Relaxed structures from a DFT study of H2S adsorbed on bare ZrN(100)

They can include metastable forms and reference structures, such as a clean host or a free molecule. Learned potentials proposed many of the starting structures, and made any amorphous part.

A slab (H2N52SZr52), relaxed in vdW-DF2 with the first 52 atoms held:
107
Lattice="11.9497 0 0 0 11.9497 0 0 0 24.576" pbc="T T F"
N 0 0 5.12
Zr 2.298 0.46 5.12
N 4.596 0.92 5.12
Zr 6.894 1.379 5.12
N 9.192 1.838 5.12
Zr 11.49 2.298 5.12
N 1.838 2.758 5.12
Zr 4.137 3.217 5.12
N 6.435 3.677 5.12
Zr 8.733 4.137 5.12
N 11.03 4.596 5.12
Zr 1.379 5.056 5.12
N 3.677 5.515 5.12
Zr 5.975 5.975 5.12
N 8.273 6.435 5.12
Zr 10.571 6.894 5.12
N 0.92 7.353 5.12
Zr 3.217 7.813 5.12
N 5.515 8.273 5.12
Zr 7.813 8.733 5.12
N 10.111 9.192 5.12
Zr 0.46 9.651 5.12
N 2.758 10.111 5.12
Zr 5.056 10.571 5.12
N 7.353 11.03 5.12
Zr 9.651 11.49 5.12
Zr 0 0 7.464
N 2.298 0.46 7.464
Zr 4.596 0.92 7.464
N 6.894 1.379 7.464
Zr 9.192 1.838 7.464
N 11.49 2.298 7.464
Zr 1.838 2.758 7.464
N 4.137 3.217 7.464
Zr 6.435 3.677 7.464
N 8.733 4.137 7.464
Zr 11.03 4.596 7.464
N 1.379 5.056 7.464
Zr 3.677 5.515 7.464
N 5.975 5.975 7.464
Zr 8.273 6.435 7.464
N 10.571 6.894 7.464
Zr 0.92 7.353 7.464
N 3.217 7.813 7.464
Zr 5.515 8.273 7.464
N 7.813 8.733 7.464
Zr 10.111 9.192 7.464
N 0.46 9.651 7.464
Zr 2.758 10.111 7.464
N 5.056 10.571 7.464
Zr 7.353 11.03 7.464
N 9.651 11.49 7.464
Zr 2.273 0.491 9.825
Zr 6.905 1.382 9.821
Zr 11.521 2.293 9.815
N 1.841 2.761 9.84
Zr 4.112 3.208 9.813
Zr 8.742 4.115 9.822
Zr 1.391 5.026 9.811
Zr 5.978 5.968 9.816
Zr 10.572 6.893 9.803
Zr 3.215 7.814 9.815
Zr 7.807 8.725 9.812
Zr 0.455 9.675 9.818
Zr 5.042 10.573 9.811
Zr 9.659 11.508 9.798
N 11.945 0.008 9.911
N 4.591 0.921 9.868
N 9.207 1.836 9.909
N 6.43 3.671 9.87
N 11.037 4.589 9.87
N 3.677 5.512 9.862
N 8.277 6.422 9.854
N 0.918 7.352 9.862
N 5.51 8.271 9.853
N 10.109 9.199 9.861
N 2.748 10.126 9.871
N 7.355 11.029 9.863
N 11.541 2.357 12.048
N 9.606 11.425 12.04
Zr 4.597 0.916 12.076
Zr 6.453 3.668 12.079
Zr 11.034 4.608 12.072
N 1.383 5.066 12.143
Zr 3.683 5.523 12.074
Zr 8.268 6.426 12.069
Zr 0.921 7.365 12.064
Zr 5.507 8.272 12.071
Zr 10.108 9.174 12.064
Zr 2.748 10.111 12.079
Zr 7.34 11.021 12.066
Zr 11.92 0.015 12.221
N 2.281 0.47 12.174
N 6.906 1.369 12.194
Zr 9.209 1.821 12.213
N 4.137 3.219 12.152
N 8.748 4.121 12.201
N 5.977 5.97 12.186
N 10.572 6.894 12.182
N 3.213 7.812 12.19
N 7.808 8.725 12.178
N 0.445 9.668 12.191
N 5.046 10.569 12.185
Zr 1.848 2.772 12.341
H 1.792 2.826 14.273
S 10.451 0.742 14.543
H 11.194 1.747 15.065

A slab (H2N52SZr52), relaxed in RPBE with the first 52 atoms held:
107
Lattice="11.7758 0 0 0 11.7758 0 0 0 24.2184" pbc="T T F"
N 0 0 5.045
Zr 2.264 0.453 5.045
N 4.529 0.906 5.045
Zr 6.793 1.359 5.045
N 9.059 1.811 5.045
Zr 11.323 2.264 5.045
N 1.811 2.717 5.045
Zr 4.077 3.171 5.045
N 6.341 3.624 5.045
Zr 8.606 4.077 5.045
N 10.87 4.529 5.045
Zr 1.359 4.982 5.045
N 3.624 5.435 5.045
Zr 5.888 5.888 5.045
N 8.152 6.341 5.045
Zr 10.417 6.793 5.045
N 0.906 7.246 5.045
Zr 3.171 7.699 5.045
N 5.435 8.152 5.045
Zr 7.699 8.606 5.045
N 9.964 9.059 5.045
Zr 0.453 9.511 5.045
N 2.717 9.964 5.045
Zr 4.982 10.417 5.045
N 7.246 10.87 5.045
Zr 9.511 11.323 5.045
Zr 0 0 7.355
N 2.264 0.453 7.355
Zr 4.529 0.906 7.355
N 6.793 1.359 7.355
Zr 9.059 1.811 7.355
N 11.323 2.264 7.355
Zr 1.811 2.717 7.355
N 4.077 3.171 7.355
Zr 6.341 3.624 7.355
N 8.606 4.077 7.355
Zr 10.87 4.529 7.355
N 1.359 4.982 7.355
Zr 3.624 5.435 7.355
N 5.888 5.888 7.355
Zr 8.152 6.341 7.355
N 10.417 6.793 7.355
Zr 0.906 7.246 7.355
N 3.171 7.699 7.355
Zr 5.435 8.152 7.355
N 7.699 8.606 7.355
Zr 9.964 9.059 7.355
N 0.453 9.511 7.355
Zr 2.717 9.964 7.355
N 4.982 10.417 7.355
Zr 7.246 10.87 7.355
N 9.511 11.323 7.355
Zr 2.244 0.48 9.681
N 4.524 0.908 9.703
Zr 6.803 1.361 9.677
Zr 11.35 2.261 9.667
N 1.813 2.72 9.694
Zr 4.056 3.162 9.669
N 6.338 3.617 9.703
Zr 8.614 4.059 9.678
N 10.877 4.521 9.708
Zr 1.37 4.958 9.667
N 3.623 5.432 9.699
Zr 5.891 5.881 9.672
N 8.156 6.33 9.689
Zr 10.418 6.793 9.662
N 0.905 7.245 9.694
Zr 3.168 7.701 9.671
N 5.43 8.151 9.689
Zr 7.694 8.599 9.668
N 9.963 9.065 9.697
Zr 0.448 9.532 9.675
N 2.708 9.977 9.703
Zr 4.97 10.419 9.668
N 7.249 10.869 9.698
Zr 9.517 11.336 9.652
N 11.771 0.009 9.756
N 9.072 1.808 9.75
Zr 4.53 0.903 11.88
N 11.361 2.32 11.887
Zr 6.355 3.615 11.878
Zr 10.876 4.539 11.878
Zr 3.628 5.442 11.878
Zr 8.151 6.332 11.868
Zr 0.907 7.256 11.864
Zr 5.428 8.15 11.869
Zr 9.96 9.042 11.865
Zr 2.708 9.966 11.878
Zr 7.233 10.86 11.866
N 9.467 11.26 11.88
Zr 11.744 0.017 12.025
N 2.252 0.452 12.015
N 6.801 1.35 12.034
Zr 9.078 1.793 12.01
N 4.088 3.173 11.994
N 8.62 4.064 12.041
N 1.36 5.002 11.984
N 5.892 5.883 12.029
N 10.419 6.793 12.027
N 3.167 7.699 12.033
N 7.695 8.598 12.024
N 0.44 9.525 12.031
N 4.972 10.414 12.029
Zr 1.825 2.733 12.11
H 1.777 2.81 14.054
S 10.292 0.727 14.339
H 11.065 1.721 14.843
